Relaxed surfaces of Cu2Te3 (C2/m)

Miller indices refer to the conventional cell with roughly a = 7.5 Å, b = 4.0 Å, c = 16.2 Å, beta = 97.5°. A slab's termination, or an adsorbate's site, needn't be the most stable one. Unless it was free, the lattice is the bulk crystal's, which may come from another functional.

A (001) slab (4 Cu and 6 Te atoms), relaxed in RPBE with the first 4 atoms held:
10
Lattice="3.9242 0 0 -1.9621 3.6604 0 0 0 27.8343" pbc="T T F"
Te 1.962 1.394 10.544
Te 0 2.195 12.933
Cu 1.962 3.645 14.245
Te 1.962 1.504 15.707
Te 1.962 0.711 7.049
Cu 0 2.093 8.119
Cu 1.962 3.591 9.233
Te 0 2.067 17.989
Cu 1.962 3.614 19.54
Te 1.962 1.349 20.789

A (001) slab with H added as an adsorbate (12 Cu, 1 H and 18 Te atoms), relaxed in RPBE with the first 21 atoms held:
31
Lattice="-5.8862 3.6604 0 -5.8862 -3.6604 0 0 0 27.8343" pbc="T T F"
Te -9.81 0.711 5.799
Te -5.886 0.711 5.799
Te -1.962 0.711 5.799
Cu -5.886 -1.567 6.869
Cu -7.848 2.093 6.869
Cu -3.924 2.093 6.869
Cu -7.848 -0.07 7.983
Cu -3.924 -0.07 7.983
Cu -5.886 3.591 7.983
Te -7.848 -2.266 9.294
Te -3.924 -2.266 9.294
Te -5.886 1.394 9.294
Te -5.886 -1.466 11.683
Te -7.848 2.195 11.683
Te -3.924 2.195 11.683
Cu -7.848 -0.016 12.995
Cu -3.924 -0.016 12.995
Cu -5.886 3.645 12.995
Te -7.848 -2.157 14.457
Te -3.924 -2.157 14.457
Te -5.886 1.504 14.457
Te -7.867 2.011 16.676
Te -5.773 -1.572 16.765
Te -3.91 2.055 16.868
Cu -5.971 3.535 18.129
Cu -3.862 -0.124 18.35
Cu -7.846 0.01 18.368
Te -7.783 -2.314 19.501
Te -5.813 1.367 19.532
H -4.937 -2.969 19.645
Te -3.51 -2.078 20.034

A (001) slab with H added as an adsorbate (12 Cu, 1 H and 18 Te atoms), relaxed in RPBE with the first 21 atoms held:
31
Lattice="-5.8862 3.6604 0 -5.8862 -3.6604 0 0 0 27.8343" pbc="T T F"
Te -9.81 0.711 5.799
Te -5.886 0.711 5.799
Te -1.962 0.711 5.799
Cu -5.886 -1.567 6.869
Cu -7.848 2.093 6.869
Cu -3.924 2.093 6.869
Cu -7.848 -0.07 7.983
Cu -3.924 -0.07 7.983
Cu -5.886 3.591 7.983
Te -7.848 -2.266 9.294
Te -3.924 -2.266 9.294
Te -5.886 1.394 9.294
Te -5.886 -1.466 11.683
Te -7.848 2.195 11.683
Te -3.924 2.195 11.683
Cu -7.848 -0.016 12.995
Cu -3.924 -0.016 12.995
Cu -5.886 3.645 12.995
Te -7.848 -2.157 14.457
Te -3.924 -2.157 14.457
Te -5.886 1.504 14.457
Te -7.884 2.085 16.568
Te -5.907 -1.655 16.717
Te -3.945 2.428 17.852
Cu -7.542 0.098 18.167
Cu -5.626 -3.243 18.941
Cu -3.972 0.567 19.657
Te -7.571 -1.865 19.905
Te -6.31 1.68 19.893
Te -3.989 -1.793 20.688
H -5.05 -1.383 21.937

A (001) slab with H added as an adsorbate (12 Cu, 1 H and 18 Te atoms), relaxed in RPBE with the first 21 atoms held:
31
Lattice="-5.8862 3.6604 0 -5.8862 -3.6604 0 0 0 27.8343" pbc="T T F"
Te -9.81 0.711 5.799
Te -5.886 0.711 5.799
Te -1.962 0.711 5.799
Cu -5.886 -1.567 6.869
Cu -7.848 2.093 6.869
Cu -3.924 2.093 6.869
Cu -7.848 -0.07 7.983
Cu -3.924 -0.07 7.983
Cu -5.886 3.591 7.983
Te -7.848 -2.266 9.294
Te -3.924 -2.266 9.294
Te -5.886 1.394 9.294
Te -5.886 -1.466 11.683
Te -7.848 2.195 11.683
Te -3.924 2.195 11.683
Cu -7.848 -0.016 12.995
Cu -3.924 -0.016 12.995
Cu -5.886 3.645 12.995
Te -7.848 -2.157 14.457
Te -3.924 -2.157 14.457
Te -5.886 1.504 14.457
Te -5.96 -1.619 16.679
Te -7.775 2.041 16.679
Te -3.924 2.421 18
Cu -7.528 0.059 18.344
Cu -0.321 0.059 18.344
Cu -3.924 0.755 19.924
Te -7.346 -1.934 20.024
Te -6.389 1.726 20.024
Te -3.924 -1.519 21.095
H -3.924 -0.856 22.643

A (001) slab (12 Cu and 18 Te atoms), relaxed in RPBE with the first 21 atoms held:
30
Lattice="-5.8862 3.6604 0 -5.8862 -3.6604 0 0 0 27.8343" pbc="T T F"
Te -9.81 0.711 5.799
Te -5.886 0.711 5.799
Te -1.962 0.711 5.799
Cu -5.886 -1.567 6.869
Cu -7.848 2.093 6.869
Cu -3.924 2.093 6.869
Cu -7.848 -0.07 7.983
Cu -3.924 -0.07 7.983
Cu -5.886 3.591 7.983
Te -7.848 -2.266 9.294
Te -3.924 -2.266 9.294
Te -5.886 1.394 9.294
Te -5.886 -1.466 11.683
Te -7.848 2.195 11.683
Te -3.924 2.195 11.683
Cu -7.848 -0.016 12.995
Cu -3.924 -0.016 12.995
Cu -5.886 3.645 12.995
Te -7.848 -2.157 14.457
Te -3.924 -2.157 14.457
Te -5.886 1.504 14.457
Te -6.029 -1.64 16.707
Te -7.706 2.02 16.707
Te -3.924 2.295 18.105
Cu -7.545 -0.002 18.366
Cu -0.304 -0.002 18.366
Te -6.693 -1.746 20.132
Cu -3.924 0.868 20.104
Te -7.042 1.914 20.132
Te -3.924 -1.288 21.32

A (001) slab (4 Cu and 6 Te atoms), relaxed in r2SCAN with the first 5 atoms held:
10
Lattice="3.9242 0 0 -1.9621 3.6604 0 0 0 27.7616" pbc="T T F"
Te 1.962 0.763 5.916
Cu 0 2.16 6.933
Cu 0 0.058 8.008
Te 1.962 1.534 9.244
Te 0 2.17 11.66
Cu 1.962 3.628 12.97
Te 1.962 1.559 14.513
Te 0 2.088 16.711
Cu 0 0.049 18.269
Te 1.962 1.444 19.43

A (001) slab with H added as an adsorbate (12 Cu, 1 H and 18 Te atoms), relaxed in r2SCAN with the first 15 atoms held:
31
Lattice="-5.8862 3.6604 0 -5.8862 -3.6604 0 0 0 27.7616" pbc="T T F"
Te -9.81 0.763 5.916
Te -5.886 0.763 5.916
Te -1.962 0.763 5.916
Cu -5.886 -1.5 6.933
Cu -7.848 2.16 6.933
Cu -3.924 2.16 6.933
Cu -5.886 -3.602 8.008
Cu -7.848 0.058 8.008
Cu -3.924 0.058 8.008
Te -7.848 -2.126 9.244
Te -3.924 -2.126 9.244
Te -5.886 1.534 9.244
Te -5.886 -1.491 11.66
Te -7.848 2.17 11.66
Te -3.924 2.17 11.66
Cu -7.788 -0.022 13.02
Cu -3.935 -0.008 12.975
Cu -5.911 3.627 12.974
Te -3.863 -2.117 14.438
Te -7.838 -2.125 14.53
Te -5.82 1.551 14.498
Te -5.812 -1.632 16.614
Te -7.927 2.097 16.682
Te -3.892 2.116 16.909
Cu -7.657 -0.089 17.959
Cu -5.791 -3.545 18.365
Cu -3.941 0.001 18.36
Te -7.834 -2.184 19.394
Te -5.982 1.422 19.361
Te -4.009 -2.093 19.826
H -5.122 -1.494 20.928

A (001) slab with H added as an adsorbate (12 Cu, 1 H and 18 Te atoms), relaxed in r2SCAN with the first 15 atoms held:
31
Lattice="-5.8862 3.6604 0 -5.8862 -3.6604 0 0 0 27.7616" pbc="T T F"
Te -9.81 0.763 5.916
Te -5.886 0.763 5.916
Te -1.962 0.763 5.916
Cu -5.886 -1.5 6.933
Cu -7.848 2.16 6.933
Cu -3.924 2.16 6.933
Cu -5.886 -3.602 8.008
Cu -7.848 0.058 8.008
Cu -3.924 0.058 8.008
Te -7.848 -2.126 9.244
Te -3.924 -2.126 9.244
Te -5.886 1.534 9.244
Te -5.886 -1.491 11.66
Te -7.848 2.17 11.66
Te -3.924 2.17 11.66
Cu -7.862 -0.017 12.963
Cu -3.941 -0.031 12.972
Cu -5.848 3.637 12.996
Te -7.785 -2.108 14.454
Te -3.858 -2.099 14.507
Te -5.863 1.559 14.528
Te -3.872 2.041 16.627
Te -5.943 -1.548 16.678
Te -7.824 2.097 16.846
Cu -11.579 -0.05 18.057
Cu -7.842 -0.034 18.283
Cu -3.872 0.092 18.315
H -6.785 -2.968 19.414
Te -3.919 -2.218 19.394
Te -5.895 1.449 19.396
Te -8.152 -2.015 19.848

A (001) slab with H added as an adsorbate (12 Cu, 1 H and 18 Te atoms), relaxed in r2SCAN with the first 15 atoms held:
31
Lattice="-5.8862 3.6604 0 -5.8862 -3.6604 0 0 0 27.7616" pbc="T T F"
Te -9.81 0.763 5.916
Te -5.886 0.763 5.916
Te -1.962 0.763 5.916
Cu -5.886 -1.5 6.933
Cu -7.848 2.16 6.933
Cu -3.924 2.16 6.933
Cu -5.886 -3.602 8.008
Cu -7.848 0.058 8.008
Cu -3.924 0.058 8.008
Te -7.848 -2.126 9.244
Te -3.924 -2.126 9.244
Te -5.886 1.534 9.244
Te -5.886 -1.491 11.66
Te -7.848 2.17 11.66
Te -3.924 2.17 11.66
Cu -5.886 3.629 12.907
Cu -7.992 0.023 13.058
Cu -3.781 0.023 13.057
Te -5.89 1.535 14.37
Te -7.79 -2.088 14.512
Te -3.987 -2.087 14.511
Te -7.869 2.023 16.561
Te -3.911 2.025 16.56
Te -5.887 -1.277 17.709
Cu -8.15 -0.002 18.116
Cu -3.631 0.002 18.12
Cu -5.889 -3.02 19.499
Te -8.279 -2.023 19.708
Te -3.499 -2.023 19.709
Te -5.884 2.002 20.523
H -5.859 2.6 22.081

A (001) slab with CO added as an adsorbate (1 C, 12 Cu, 1 O and 18 Te atoms), relaxed in r2SCAN with the first 15 atoms held:
32
Lattice="-5.8862 3.6604 0 -5.8862 -3.6604 0 0 0 27.7616" pbc="T T F"
Te -9.81 0.763 5.916
Te -5.886 0.763 5.916
Te -1.962 0.763 5.916
Cu -5.886 -1.5 6.933
Cu -7.848 2.16 6.933
Cu -3.924 2.16 6.933
Cu -5.886 -3.602 8.008
Cu -7.848 0.058 8.008
Cu -3.924 0.058 8.008
Te -7.848 -2.126 9.244
Te -3.924 -2.126 9.244
Te -5.886 1.534 9.244
Te -5.886 -1.491 11.66
Te -7.848 2.17 11.66
Te -3.924 2.17 11.66
Cu -5.89 3.608 12.885
Cu -3.776 0.02 13.042
Cu -8.029 0.037 13.075
Te -5.942 1.547 14.422
Te -7.878 -2.081 14.527
Te -3.998 -2.064 14.513
Te -7.87 2.075 16.522
Te -3.943 2.102 16.549
Te -6.099 -1.319 17.95
Cu -8.31 0.118 18.106
Cu -4.389 0.476 18.563
Te -3.363 -1.661 19.642
Te -8.88 -1.544 19.984
Cu -5.832 -2.593 20.158
Te -5.838 2.132 20.162
C -6.093 -2.045 21.893
O -6.168 -1.775 22.994

A (001) slab with CO added as an adsorbate (1 C, 12 Cu, 1 O and 18 Te atoms), relaxed in r2SCAN with the first 15 atoms held:
32
Lattice="-5.8862 3.6604 0 -5.8862 -3.6604 0 0 0 27.7616" pbc="T T F"
Te -9.81 0.763 5.916
Te -5.886 0.763 5.916
Te -1.962 0.763 5.916
Cu -5.886 -1.5 6.933
Cu -7.848 2.16 6.933
Cu -3.924 2.16 6.933
Cu -5.886 -3.602 8.008
Cu -7.848 0.058 8.008
Cu -3.924 0.058 8.008
Te -7.848 -2.126 9.244
Te -3.924 -2.126 9.244
Te -5.886 1.534 9.244
Te -5.886 -1.491 11.66
Te -7.848 2.17 11.66
Te -3.924 2.17 11.66
Cu -7.848 -0.029 12.976
Cu -3.924 -0.029 12.976
Cu -5.886 3.631 12.976
Te -7.849 -2.105 14.507
Te -3.924 -2.105 14.507
Te -5.886 1.556 14.508
Te -5.884 -1.577 16.716
Te -7.845 2.082 16.719
Te -3.921 2.082 16.72
Cu -5.884 -3.627 18.258
Cu -7.844 0.029 18.255
Cu -3.925 0.03 18.256
Te -7.846 -2.237 19.416
Te -3.919 -2.237 19.415
Te -5.883 1.426 19.418
C -5.873 -2.143 22.794
O -5.848 -1.06 23.105

A (001) slab with CO added as an adsorbate (1 C, 12 Cu, 1 O and 18 Te atoms), relaxed in r2SCAN with the first 15 atoms held:
32
Lattice="-5.8862 3.6604 0 -5.8862 -3.6604 0 0 0 27.7616" pbc="T T F"
Te -7.848 -2.266 5.911
Te -3.924 -2.266 5.911
Te -5.886 1.394 5.911
Cu -7.848 0.001 7.074
Cu -3.924 0.001 7.074
Cu 0 0.001 7.074
Te -5.886 -1.615 8.627
Te -7.848 2.045 8.627
Te -3.924 2.045 8.627
Te -7.848 -2.13 10.842
Te -3.924 -2.13 10.842
Te -5.886 1.53 10.842
Cu -7.848 -0.042 12.34
Cu -3.924 -0.042 12.34
Cu -5.886 3.618 12.34
Te -5.867 -1.516 13.672
Te -7.868 2.145 13.672
Te -3.924 2.149 13.691
Te -7.873 -2.154 15.991
Te -5.861 1.506 15.991
Te -3.924 -2.15 16.266
Cu -7.741 -0.029 17.325
Cu -0.107 -0.029 17.325
Cu -3.924 0.14 17.353
Cu -5.763 -1.568 18.374
Cu -7.971 2.093 18.374
Cu -3.924 2.214 18.52
Te -5.925 0.738 19.334
Te -1.923 0.738 19.334
Te -9.81 0.759 19.633
C -9.81 1.039 23.532
O -3.924 -1.507 23.701

A (001) slab (12 Cu and 18 Te atoms), relaxed in r2SCAN with the first 15 atoms held:
30
Lattice="-5.8862 3.6604 0 -5.8862 -3.6604 0 0 0 27.7616" pbc="T T F"
Te -9.81 0.763 5.916
Te -5.886 0.763 5.916
Te -1.962 0.763 5.916
Cu -5.886 -1.5 6.933
Cu -7.848 2.16 6.933
Cu -3.924 2.16 6.933
Cu -5.886 -3.602 8.008
Cu -7.848 0.058 8.008
Cu -3.924 0.058 8.008
Te -7.848 -2.126 9.244
Te -3.924 -2.126 9.244
Te -5.886 1.534 9.244
Te -5.886 -1.491 11.66
Te -7.848 2.17 11.66
Te -3.924 2.17 11.66
Cu -7.848 -0.029 12.976
Cu -3.924 -0.029 12.976
Cu -5.886 3.631 12.976
Te -7.849 -2.105 14.507
Te -3.924 -2.105 14.507
Te -5.886 1.556 14.508
Te -5.884 -1.577 16.716
Te -7.845 2.082 16.719
Te -3.921 2.082 16.72
Cu -5.884 -3.627 18.258
Cu -7.844 0.029 18.255
Cu -3.925 0.03 18.256
Te -7.846 -2.237 19.416
Te -3.919 -2.237 19.415
Te -5.883 1.426 19.418

A (001) slab with O added as an adsorbate (12 Cu, 1 O and 18 Te atoms), relaxed in r2SCAN with the first 15 atoms held:
31
Lattice="-5.8862 3.6604 0 -5.8862 -3.6604 0 0 0 27.7616" pbc="T T F"
Te -9.81 0.763 5.916
Te -5.886 0.763 5.916
Te -1.962 0.763 5.916
Cu -5.886 -1.5 6.933
Cu -7.848 2.16 6.933
Cu -3.924 2.16 6.933
Cu -5.886 -3.602 8.008
Cu -7.848 0.058 8.008
Cu -3.924 0.058 8.008
Te -7.848 -2.126 9.244
Te -3.924 -2.126 9.244
Te -5.886 1.534 9.244
Te -5.886 -1.491 11.66
Te -7.848 2.17 11.66
Te -3.924 2.17 11.66
Cu -11.72 -0.022 12.977
Cu -3.923 -0.033 12.979
Cu -7.959 0.027 13.051
Te -5.984 1.513 14.423
Te -7.869 -2.096 14.504
Te -4.003 -2.143 14.458
Te -3.89 2.055 16.557
Te -7.795 2.113 16.757
Te -6.094 -1.477 16.942
Cu -3.879 -0.059 18.024
Cu -8.148 -0.047 18.11
Cu -0.28 0.039 18.433
O -2.133 0.38 19.283
Te -4.132 -2.206 19.352
Te -5.349 1.613 19.729
Te -8.437 -1.607 20.121

A (001) slab with O added as an adsorbate (12 Cu, 1 O and 18 Te atoms), relaxed in r2SCAN with the first 15 atoms held:
31
Lattice="-5.8862 3.6604 0 -5.8862 -3.6604 0 0 0 27.7616" pbc="T T F"
Te -9.81 0.763 5.916
Te -5.886 0.763 5.916
Te -1.962 0.763 5.916
Cu -5.886 -1.5 6.933
Cu -7.848 2.16 6.933
Cu -3.924 2.16 6.933
Cu -5.886 -3.602 8.008
Cu -7.848 0.058 8.008
Cu -3.924 0.058 8.008
Te -7.848 -2.126 9.244
Te -3.924 -2.126 9.244
Te -5.886 1.534 9.244
Te -5.886 -1.491 11.66
Te -7.848 2.17 11.66
Te -3.924 2.17 11.66
Cu -7.802 0.013 13.04
Cu -4.007 0.003 13.016
Cu -0.051 -0.019 13.009
Te -3.983 -2.165 14.404
Te -5.963 1.502 14.442
Te -7.968 -2.117 14.471
Te -5.947 -1.608 16.578
Te -8.02 2.082 16.823
Te -3.832 2.128 17.027
Cu -6.025 3.535 17.911
Cu -4.038 -0.187 18.088
Cu -7.869 0.057 18.411
Te -5.69 1.426 19.346
O -7.619 -1.118 19.881
Te -3.799 -1.826 20
Te -6.51 -2.613 20.19

A (001) slab with O added as an adsorbate (12 Cu, 1 O and 18 Te atoms), relaxed in r2SCAN with the first 15 atoms held:
31
Lattice="-5.8862 3.6604 0 -5.8862 -3.6604 0 0 0 27.7616" pbc="T T F"
Te -9.81 0.763 5.916
Te -5.886 0.763 5.916
Te -1.962 0.763 5.916
Cu -5.886 -1.5 6.933
Cu -7.848 2.16 6.933
Cu -3.924 2.16 6.933
Cu -5.886 -3.602 8.008
Cu -7.848 0.058 8.008
Cu -3.924 0.058 8.008
Te -7.848 -2.126 9.244
Te -3.924 -2.126 9.244
Te -5.886 1.534 9.244
Te -5.886 -1.491 11.66
Te -7.848 2.17 11.66
Te -3.924 2.17 11.66
Cu -11.735 -0.004 13.019
Cu -7.887 -0.004 13.021
Cu -3.924 -0.032 12.977
Te -7.815 -2.136 14.465
Te -3.924 -2.135 14.475
Te -5.92 1.525 14.463
Te -3.928 2.014 16.61
Te -5.976 -1.54 16.821
Te -7.766 2.12 16.819
Cu -11.591 -0.072 18.12
Cu -8.028 -0.073 18.118
Cu -3.93 -0.067 18.109
Te -3.92 -2.25 19.419
Te -8.081 -2.101 19.62
Te -5.653 1.559 19.623
O -3.924 1.93 20.577

A (001) slab (12 Cu and 18 Te atoms), relaxed in r2SCAN with the first 15 atoms held:
30
Lattice="-5.8862 3.6604 0 -5.8862 -3.6604 0 0 0 27.7616" pbc="T T F"
Te -9.81 0.763 5.916
Te -5.886 0.763 5.916
Te -1.962 0.763 5.916
Cu -5.886 -1.5 6.933
Cu -7.848 2.16 6.933
Cu -3.924 2.16 6.933
Cu -5.886 -3.602 8.008
Cu -7.848 0.058 8.008
Cu -3.924 0.058 8.008
Te -7.848 -2.126 9.244
Te -3.924 -2.126 9.244
Te -5.886 1.534 9.244
Te -5.886 -1.491 11.66
Te -7.848 2.17 11.66
Te -3.924 2.17 11.66
Cu -11.702 0 13.019
Cu -7.919 0.001 13.016
Cu -3.932 -0.035 12.966
Te -7.796 -2.117 14.477
Te -3.926 -2.14 14.455
Te -5.94 1.536 14.473
Te -3.929 2.019 16.518
Te -5.995 -1.507 16.883
Te -7.749 2.144 16.887
Cu -11.596 -0.097 18.139
Cu -8.021 -0.105 18.141
Cu -3.934 -0.034 18.088
Te -3.92 -2.243 19.364
Te -5.367 1.59 19.748
Te -8.402 -2.067 19.757

A (001) slab with OH added as an adsorbate (12 Cu, 1 H, 1 O and 18 Te atoms), relaxed in r2SCAN with the first 15 atoms held:
32
Lattice="-5.8862 3.6604 0 -5.8862 -3.6604 0 0 0 27.7616" pbc="T T F"
Te -9.81 0.763 5.916
Te -5.886 0.763 5.916
Te -1.962 0.763 5.916
Cu -5.886 -1.5 6.933
Cu -7.848 2.16 6.933
Cu -3.924 2.16 6.933
Cu -5.886 -3.602 8.008
Cu -7.848 0.058 8.008
Cu -3.924 0.058 8.008
Te -7.848 -2.126 9.244
Te -3.924 -2.126 9.244
Te -5.886 1.534 9.244
Te -5.886 -1.491 11.66
Te -7.848 2.17 11.66
Te -3.924 2.17 11.66
Cu -7.848 -0.028 12.99
Cu -3.839 -0.004 12.985
Cu -0.086 -0.004 12.985
Te -3.938 -2.155 14.381
Te -5.872 1.505 14.381
Te -7.848 -2.078 14.577
Te -7.848 1.819 16.48
Te -5.594 -1.977 17.053
Cu -7.848 -0.716 17.057
Te -4.216 1.683 17.053
Cu -3.798 -0.537 18.48
Cu -6.013 3.123 18.48
O -1.962 0.01 19.151
Te -7.848 -0.554 19.666
Te -4.183 -2.566 20.095
H -1.962 -0.206 20.091
Te -5.628 1.094 20.095

A (001) slab with OH added as an adsorbate (12 Cu, 1 H, 1 O and 18 Te atoms), relaxed in r2SCAN with the first 15 atoms held:
32
Lattice="-5.8862 3.6604 0 -5.8862 -3.6604 0 0 0 27.7616" pbc="T T F"
Te -9.81 0.763 5.916
Te -5.886 0.763 5.916
Te -1.962 0.763 5.916
Cu -5.886 -1.5 6.933
Cu -7.848 2.16 6.933
Cu -3.924 2.16 6.933
Cu -5.886 -3.602 8.008
Cu -7.848 0.058 8.008
Cu -3.924 0.058 8.008
Te -7.848 -2.126 9.244
Te -3.924 -2.126 9.244
Te -5.886 1.534 9.244
Te -5.886 -1.491 11.66
Te -7.848 2.17 11.66
Te -3.924 2.17 11.66
Cu -7.877 -0.004 13.005
Cu -3.946 -0.033 12.972
Cu -5.861 3.634 13.005
Te -7.8 -2.118 14.473
Te -3.853 -2.115 14.485
Te -5.871 1.534 14.515
Te -6.021 -1.536 16.733
Te -3.91 2.022 16.65
Te -7.864 2.123 16.829
Cu -11.606 -0.053 18.027
Cu -7.821 0.016 18.29
Cu -3.821 0.091 18.371
Te -3.937 -2.266 19.387
Te -5.862 1.475 19.4
Te -7.84 -2.121 19.657
O -9.018 -1.639 21.211
H -8.602 -0.901 21.674

A (001) slab with OH added as an adsorbate (12 Cu, 1 H, 1 O and 18 Te atoms), relaxed in r2SCAN with the first 15 atoms held:
32
Lattice="-5.8862 3.6604 0 -5.8862 -3.6604 0 0 0 27.7616" pbc="T T F"
Te -7.848 -2.266 5.911
Te -3.924 -2.266 5.911
Te -5.886 1.394 5.911
Cu -7.848 0.001 7.074
Cu -3.924 0.001 7.074
Cu 0 0.001 7.074
Te -5.886 -1.615 8.627
Te -7.848 2.045 8.627
Te -3.924 2.045 8.627
Te -7.848 -2.13 10.842
Te -3.924 -2.13 10.842
Te -5.886 1.53 10.842
Cu -7.848 -0.042 12.34
Cu -3.924 -0.042 12.34
Cu -5.886 3.618 12.34
Te -7.82 2.18 13.65
Te -3.904 2.192 13.587
Te -5.86 -1.487 13.661
Te -4.493 -2.176 16.188
Te -6.438 1.487 16.184
Te -2.492 1.458 16.295
Cu -8.334 0.147 17.264
Cu -4.426 0.096 17.294
Cu -0.468 0.104 17.321
Cu -3.804 2.15 18.463
Cu -5.432 -1.726 18.709
Cu -7.331 1.94 18.693
Te -9.288 0.647 19.665
Te -5.348 0.612 19.699
Te -1.469 0.589 19.764
O -0.377 -0.1 21.312
H -5.909 -2.992 21.777

A (001) slab (12 Cu and 18 Te atoms), relaxed in r2SCAN with the first 15 atoms held:
30
Lattice="-5.8862 3.6604 0 -5.8862 -3.6604 0 0 0 27.7616" pbc="T T F"
Te -7.848 -2.266 5.911
Te -3.924 -2.266 5.911
Te -5.886 1.394 5.911
Cu -7.848 0.001 7.074
Cu -3.924 0.001 7.074
Cu 0 0.001 7.074
Te -5.886 -1.615 8.627
Te -7.848 2.045 8.627
Te -3.924 2.045 8.627
Te -7.848 -2.13 10.842
Te -3.924 -2.13 10.842
Te -5.886 1.53 10.842
Cu -7.848 -0.042 12.34
Cu -3.924 -0.042 12.34
Cu -5.886 3.618 12.34
Te -5.866 -1.471 13.641
Te -7.828 2.189 13.641
Te -3.904 2.189 13.641
Te -4.98 -2.064 16.342
Te -6.941 1.596 16.342
Te -3.017 1.596 16.342
Cu -8.863 0.258 17.378
Cu -4.939 0.258 17.378
Cu -1.016 0.258 17.378
Cu -5.787 -1.632 18.875
Cu -7.749 2.028 18.875
Cu -3.825 2.029 18.874
Te -9.69 0.711 19.806
Te -5.765 0.712 19.806
Te -1.841 0.712 19.806

A (001) slab (12 Cu and 18 Te atoms), relaxed in r2SCAN with the first 15 atoms held:
30
Lattice="-5.8862 3.6604 0 -5.8862 -3.6604 0 0 0 27.7616" pbc="T T F"
Te -9.81 0.763 5.916
Te -5.886 0.763 5.916
Te -1.962 0.763 5.916
Cu -5.886 -1.5 6.933
Cu -7.848 2.16 6.933
Cu -3.924 2.16 6.933
Cu -5.886 -3.602 8.008
Cu -7.848 0.058 8.008
Cu -3.924 0.058 8.008
Te -7.848 -2.126 9.244
Te -3.924 -2.126 9.244
Te -5.886 1.534 9.244
Te -5.886 -1.491 11.66
Te -7.848 2.17 11.66
Te -3.924 2.17 11.66
Cu -7.848 0.002 13.037
Cu -3.868 -0.017 12.955
Cu -0.056 -0.017 12.955
Te -3.906 -2.123 14.405
Te -5.905 1.537 14.405
Te -7.848 -2.137 14.474
Te -7.848 2.093 16.489
Te -5.935 -1.696 16.855
Te -3.876 1.964 16.855
Cu -7.848 -0.159 17.615
Cu -11.263 0 18.342
Cu -4.434 0 18.342
Te -4.251 -1.883 20.022
Te -5.559 1.778 20.022
Te -7.848 0.15 20.103

A (001) slab with N added as an adsorbate (12 Cu, 1 N and 18 Te atoms), relaxed in RPBE with the first 21 atoms held:
31
Lattice="-5.8862 3.6604 0 -5.8862 -3.6604 0 0 0 27.8343" pbc="T T F"
Te -9.81 0.711 5.799
Te -5.886 0.711 5.799
Te -1.962 0.711 5.799
Cu -5.886 -1.567 6.869
Cu -7.848 2.093 6.869
Cu -3.924 2.093 6.869
Cu -7.848 -0.07 7.983
Cu -3.924 -0.07 7.983
Cu -5.886 3.591 7.983
Te -7.848 -2.266 9.294
Te -3.924 -2.266 9.294
Te -5.886 1.394 9.294
Te -5.886 -1.466 11.683
Te -7.848 2.195 11.683
Te -3.924 2.195 11.683
Cu -7.848 -0.016 12.995
Cu -3.924 -0.016 12.995
Cu -5.886 3.645 12.995
Te -7.848 -2.157 14.457
Te -3.924 -2.157 14.457
Te -5.886 1.504 14.457
Te -7.781 1.985 16.787
Te -5.906 -1.506 16.889
Te -4.133 1.992 16.974
Cu -5.959 3.48 18.074
Cu -7.964 -0.212 18.154
Cu -3.898 -0.191 18.322
N -0.804 0.22 19.846
Te -9.432 1.369 19.813
Te -8.299 -2.132 19.865
Te -7.147 2.378 21.164

A (001) slab with N added as an adsorbate (12 Cu, 1 N and 18 Te atoms), relaxed in RPBE with the first 21 atoms held:
31
Lattice="-5.8862 3.6604 0 -5.8862 -3.6604 0 0 0 27.8343" pbc="T T F"
Te -9.81 0.711 5.799
Te -5.886 0.711 5.799
Te -1.962 0.711 5.799
Cu -5.886 -1.567 6.869
Cu -7.848 2.093 6.869
Cu -3.924 2.093 6.869
Cu -7.848 -0.07 7.983
Cu -3.924 -0.07 7.983
Cu -5.886 3.591 7.983
Te -7.848 -2.266 9.294
Te -3.924 -2.266 9.294
Te -5.886 1.394 9.294
Te -5.886 -1.466 11.683
Te -7.848 2.195 11.683
Te -3.924 2.195 11.683
Cu -7.848 -0.016 12.995
Cu -3.924 -0.016 12.995
Cu -5.886 3.645 12.995
Te -7.848 -2.157 14.457
Te -3.924 -2.157 14.457
Te -5.886 1.504 14.457
Te -3.83 1.999 16.74
Te -6.005 -1.665 16.879
Te -7.633 2.091 17.024
Cu -3.992 -0.234 17.969
Cu -7.896 -0.186 18.249
Cu -11.483 -0.16 18.345
Te -3.811 -2.266 19.532
Te -5.214 1.411 19.916
Te -7.555 -1.679 20.319
N -3.46 1.345 20.874

A (001) slab with N added as an adsorbate (12 Cu, 1 N and 18 Te atoms), relaxed in RPBE with the first 21 atoms held:
31
Lattice="-5.8862 3.6604 0 -5.8862 -3.6604 0 0 0 27.8343" pbc="T T F"
Te -9.81 0.711 5.799
Te -5.886 0.711 5.799
Te -1.962 0.711 5.799
Cu -5.886 -1.567 6.869
Cu -7.848 2.093 6.869
Cu -3.924 2.093 6.869
Cu -7.848 -0.07 7.983
Cu -3.924 -0.07 7.983
Cu -5.886 3.591 7.983
Te -7.848 -2.266 9.294
Te -3.924 -2.266 9.294
Te -5.886 1.394 9.294
Te -5.886 -1.466 11.683
Te -7.848 2.195 11.683
Te -3.924 2.195 11.683
Cu -7.848 -0.016 12.995
Cu -3.924 -0.016 12.995
Cu -5.886 3.645 12.995
Te -7.848 -2.157 14.457
Te -3.924 -2.157 14.457
Te -5.886 1.504 14.457
Te -7.848 2.223 16.63
Te -5.765 -1.371 17.206
Te -4.046 2.289 17.206
Cu -7.848 0.092 18.136
Cu -3.657 -0.132 18.346
Cu -0.267 -0.132 18.346
N -1.962 0.126 19.334
Te -9.795 -0.085 19.945
Te -5.902 -0.085 19.945
Te -7.848 -2.302 20.824

A (001) slab (12 Cu and 18 Te atoms), relaxed in RPBE with the first 21 atoms held:
30
Lattice="-5.8862 3.6604 0 -5.8862 -3.6604 0 0 0 27.8343" pbc="T T F"
Te -9.81 0.711 5.799
Te -5.886 0.711 5.799
Te -1.962 0.711 5.799
Cu -5.886 -1.567 6.869
Cu -7.848 2.093 6.869
Cu -3.924 2.093 6.869
Cu -7.848 -0.07 7.983
Cu -3.924 -0.07 7.983
Cu -5.886 3.591 7.983
Te -7.848 -2.266 9.294
Te -3.924 -2.266 9.294
Te -5.886 1.394 9.294
Te -5.886 -1.466 11.683
Te -7.848 2.195 11.683
Te -3.924 2.195 11.683
Cu -7.848 -0.016 12.995
Cu -3.924 -0.016 12.995
Cu -5.886 3.645 12.995
Te -7.848 -2.157 14.457
Te -3.924 -2.157 14.457
Te -5.886 1.504 14.457
Te -5.731 -1.547 16.65
Te -4.08 2.114 16.65
Te -7.848 2.028 17.522
Cu -3.954 -0.055 18.117
Cu -5.857 3.605 18.117
Cu -7.848 0.127 19.217
Te -7.848 -2.41 19.68
Te -10.232 -0.15 20.198
Te -5.465 -0.15 20.198
